Relaxed surfaces of LiPd3H4 (Pbam)

Miller indices refer to the conventional cell with roughly a = 8.2 Å, b = 6.1 Å, c = 2.9 Å. A slab's termination, or an adsorbate's site, needn't be the most stable one. Unless it was free, the lattice is the bulk crystal's, which may come from another functional.

A (201) slab (40 H, 10 Li and 30 Pd atoms), relaxed in r2SCAN:
80
Lattice="6.0223 0 0 0 10.1575 0 0 0 25.1722" pbc="T T F"
H 4.249 0.779 7.061
H 4.784 5.857 7.061
H 5.767 3.709 7.155
H 3.266 8.787 7.155
Li 5.901 1.838 7.659
Li 3.133 6.917 7.659
Pd 1.211 4.3 7.819
Pd 4.306 4.356 7.79
Pd 1.8 9.379 7.819
Pd 4.728 9.435 7.79
Pd 3.069 1.664 7.96
Pd 5.964 6.743 7.96
H 2.75 5.021 8.08
H 0.261 10.099 8.08
H 1.721 2.695 8.282
H 1.29 7.773 8.282
H 4.696 4.155 9.572
H 4.337 9.234 9.572
H 5.783 1.93 9.67
H 3.25 7.009 9.67
Li 0.061 0.008 10.081
Pd 1.286 2.533 10.124
Li 2.95 5.087 10.081
Pd 1.726 7.612 10.124
Pd 4.288 2.58 10.23
Pd 4.745 7.659 10.23
Pd 5.99 5.054 10.275
Pd 3.043 10.133 10.275
H 2.769 3.219 10.67
H 0.242 8.298 10.67
H 1.703 0.956 10.816
H 1.308 6.035 10.816
H 4.689 2.459 11.98
H 4.344 7.538 11.98
H 5.778 0.191 12.067
H 3.255 5.27 12.067
Pd 1.272 0.821 12.544
Pd 1.739 5.9 12.544
Pd 4.283 0.833 12.628
Pd 0 3.366 12.586
Li 3.011 3.366 12.586
Pd 4.75 5.912 12.628
Li 0 8.445 12.586
Pd 3.011 8.445 12.586
H 2.767 1.463 13.105
H 0.244 6.542 13.105
H 1.333 4.274 13.192
H 1.678 9.352 13.192
H 4.714 0.698 14.356
H 4.319 5.776 14.356
H 3.253 3.514 14.502
H 5.78 8.593 14.502
Pd 0.032 1.679 14.897
Pd 1.734 4.153 14.942
Pd 2.979 6.758 14.897
Pd 1.277 9.231 14.942
Pd 4.737 4.2 15.048
Pd 4.297 9.278 15.048
Li 3.072 1.646 15.091
Li 5.961 6.724 15.091
H 0.239 4.803 15.502
H 2.772 9.882 15.502
H 1.326 2.578 15.6
H 1.685 7.657 15.6
H 4.301 4.038 16.891
H 4.732 9.117 16.891
H 3.273 1.712 17.093
H 5.761 6.791 17.093
Pd 2.953 5.069 17.212
Pd 0.058 10.147 17.212
Pd 1.716 2.377 17.383
Pd 4.811 2.433 17.353
Pd 1.295 7.455 17.383
Pd 4.222 7.511 17.353
Li 0.122 4.895 17.514
Li 2.89 9.973 17.514
H 0.255 3.024 18.017
H 2.756 8.103 18.017
H 1.238 0.875 18.112
H 1.773 5.954 18.112

A (101) slab (32 H, 8 Li and 24 Pd atoms), relaxed in r2SCAN with the first 24 atoms held:
64
Lattice="6.0223 0 0 0 8.7798 0 0 0 25.3428" pbc="T T F"
Pd 0 3.895 10.886
Li 3.011 3.895 10.886
H 5.768 0.684 11.306
H 1.328 4.94 11.259
Pd 1.262 1.428 11.572
Pd 4.273 1.477 11.589
H 2.757 2.22 11.854
H 4.339 6.744 11.902
Li 0 7.789 12.275
Pd 3.011 7.789 12.275
H 1.683 0.055 12.648
H 3.265 4.578 12.695
Pd 1.749 5.322 12.961
Pd 4.761 5.371 12.978
H 0.254 6.115 13.243
H 4.695 1.859 13.291
Pd 0 2.904 13.664
Li 3.011 2.904 13.664
H 1.328 3.949 14.036
H 5.768 8.473 14.084
Pd 1.262 0.437 14.349
Pd 4.273 0.486 14.367
H 2.757 1.23 14.632
H 4.339 5.754 14.68
H 3.293 6.614 6.997
Pd 1.804 7.319 7.492
Pd 4.798 7.305 7.477
H 0.285 8.088 7.622
H 4.844 3.729 7.651
Li 3.21 4.971 8.011
Pd 6.012 4.849 8.3
H 5.803 1.748 8.374
H 1.33 5.921 8.351
Pd 1.26 2.477 8.793
Pd 4.332 2.524 8.772
H 2.789 3.265 8.89
H 4.327 7.783 9.061
Li 0.034 0.065 9.382
Pd 3.033 0.021 9.577
H 1.718 1.148 9.799
H 3.268 5.589 9.931
Pd 1.739 6.304 10.179
Pd 4.756 6.411 10.223
H 4.71 2.814 10.544
H 0.259 7.143 10.478
Pd 2.99 6.809 14.931
Li 5.99 6.817 15.116
H 1.693 7.853 15.387
H 3.277 3.522 15.58
Pd 1.744 4.26 15.778
Pd 4.756 4.374 15.827
H 0.265 5.075 16.109
H 4.661 0.906 16.197
Pd 0.035 1.917 16.305
Li 2.879 1.857 16.568
H 1.249 2.984 16.853
H 5.747 7.531 16.983
Pd 1.283 8.21 17.144
Pd 4.204 8.285 17.09
H 4.25 4.784 17.452
H 2.741 0.232 17.617
Pd 2.989 5.936 17.559
Li 6.011 5.825 17.87
H 1.729 6.928 18.233

A (001) slab (32 H, 8 Li and 24 Pd atoms), relaxed in r2SCAN:
64
Lattice="6.0223 0 0 0 8.2697 0 0 0 26.0758" pbc="T T F"
Li 0 0 7.096
H 1.795 1.182 7.122
H 4.228 7.088 7.122
Pd 3.011 0 7.46
H 2.776 2.914 8.438
H 3.246 5.355 8.438
H 5.781 1.323 8.47
H 0.242 6.947 8.47
Pd 1.313 2.031 8.564
Pd 4.245 2.081 8.648
Pd 1.777 6.189 8.648
Pd 4.709 6.239 8.564
Li 0 0 9.989
H 4.692 3.046 10.025
Pd 0 4.135 10.032
Li 3.011 4.135 9.96
H 1.33 5.224 10.025
H 1.723 1.165 10.108
H 4.3 7.105 10.108
Pd 3.011 0 10.285
H 5.77 1.258 11.536
Pd 1.257 2.068 11.545
H 2.76 2.902 11.541
H 3.263 5.368 11.541
Pd 4.766 6.202 11.545
H 0.252 7.012 11.536
Pd 4.284 2.132 11.576
Pd 1.738 6.138 11.576
Li 0 0 13.018
H 1.691 1.123 13.015
Pd 0 4.135 12.983
H 4.331 7.146 13.015
Pd 3.011 0 13.093
H 4.702 3.012 13.061
Li 3.011 4.135 13.058
H 1.32 5.258 13.061
H 5.771 1.233 14.535
Pd 1.273 2.003 14.5
Pd 4.268 2.067 14.531
H 2.759 2.877 14.54
H 3.263 5.393 14.54
Pd 1.755 6.203 14.531
Pd 4.749 6.267 14.5
H 0.252 7.037 14.535
Pd 0 4.135 15.791
Pd 3.011 0 16.044
H 4.734 2.97 15.968
H 1.288 5.3 15.968
Li 0 0 16.116
H 1.681 1.089 16.05
Li 3.011 4.135 16.087
H 4.341 7.18 16.05
Pd 1.234 2.054 17.427
Pd 4.789 6.216 17.427
Pd 4.324 2.104 17.512
Pd 1.698 6.166 17.512
H 5.788 1.221 17.638
H 2.77 2.812 17.605
H 3.253 5.458 17.605
H 0.235 7.049 17.638
Pd 0 4.135 18.616
H 4.806 2.953 18.953
Li 3.011 4.135 18.979
H 1.217 5.317 18.953

A (021) slab (40 H, 10 Li and 30 Pd atoms), relaxed in r2SCAN:
80
Lattice="8.2697 0 0 0 8.4293 0 0 0 25.1698" pbc="T T F"
H 1.47 1.563 7.657
H 2.665 5.778 7.657
H 0.75 3.746 7.918
H 3.385 7.961 7.918
Li 4.163 1.54 8.319
Li 8.242 5.755 8.319
Pd 1.718 0.023 8.391
H 8.132 0.446 8.363
Pd 0.009 2.266 8.382
Pd 2.417 4.237 8.391
H 4.272 4.661 8.363
Pd 4.125 6.48 8.382
H 6.393 2.328 8.605
H 6.012 6.543 8.605
Pd 5.902 4.031 8.716
Pd 6.502 8.245 8.716
H 3.098 2.902 9.329
H 1.037 7.116 9.329
H 2.735 0.603 9.778
H 1.399 4.818 9.778
Pd 2.08 2.112 10.39
Pd 2.055 6.326 10.39
Pd 6.223 1.925 10.472
Pd 8.25 4.203 10.537
Pd 6.181 6.14 10.472
Pd 4.155 8.418 10.537
Li 4.164 4.049 10.564
Li 8.241 8.264 10.564
H 6.984 3.236 11.292
H 5.42 7.451 11.292
H 1.137 1.136 11.432
H 2.998 5.35 11.432
H 6.955 0.882 11.622
H 5.449 5.096 11.622
H 2.904 2.912 11.711
H 1.231 7.127 11.711
Pd 2.065 0.088 12.489
Pd 2.07 4.302 12.489
Li 0 2.063 12.585
Pd 4.135 2.063 12.585
Pd 0 6.278 12.585
Li 4.135 6.278 12.585
Pd 6.204 4.039 12.681
Pd 6.2 8.254 12.681
H 5.366 1.214 13.459
H 1.314 3.245 13.547
H 7.039 5.429 13.459
H 2.821 7.46 13.547
H 7.133 2.991 13.737
H 5.272 7.206 13.737
H 1.285 0.891 13.878
H 2.849 5.105 13.878
Li 4.106 0.078 14.606
Pd 4.115 4.138 14.633
Li 0.029 4.292 14.606
Pd 0.02 8.353 14.633
Pd 2.046 2.201 14.697
Pd 2.089 6.416 14.697
Pd 6.19 2.015 14.78
Pd 6.215 6.23 14.78
H 5.534 3.524 15.392
H 6.87 7.738 15.392
H 5.172 1.225 15.84
H 7.232 5.44 15.84
Pd 2.368 0.096 16.453
Pd 1.767 4.311 16.453
H 1.877 1.799 16.564
H 2.258 6.013 16.564
Pd 8.26 1.861 16.788
H 0.138 3.681 16.806
Pd 6.552 4.104 16.779
Pd 4.144 6.076 16.788
H 3.997 7.895 16.806
Pd 5.853 8.319 16.779
Li 4.107 2.587 16.851
Li 0.028 6.801 16.851
H 7.52 0.38 17.252
H 4.885 4.595 17.252
H 6.8 2.564 17.513
H 5.604 6.778 17.513
